Relaxed structures from a DFT study of gaseous ReOF; name: fluorooxorhenium

They can include metastable forms and fragments. An ion may have rearranged or come apart. Learned potentials proposed many of the starting structures.

The neutral form of ReOF (1 F, 1 O and 1 Re atoms, triplet), relaxed in ωB97X-D3(BJ):
3
pbc="F F F"
Re -0.084 0.311 -0.207
O -0.722 0.76 1.259
F 0.807 -1.07 -1.052

The cation of ReOF (1 F, 1 O and 1 Re atoms, charge +1, quartet), relaxed in ωB97X-D3(BJ):
3
pbc="F F F"
Re -0.075 0.341 -0.226
O -0.703 0.707 1.245
F 0.777 -1.048 -1.019

The anion of ReOF (1 F, 1 O and 1 Re atoms, charge -1, doublet), relaxed in ωB97X-D3(BJ):
3
pbc="F F F"
Re -0.032 0.036 0.055
O -0.795 0.858 1.327
F 0.827 -0.894 -1.382
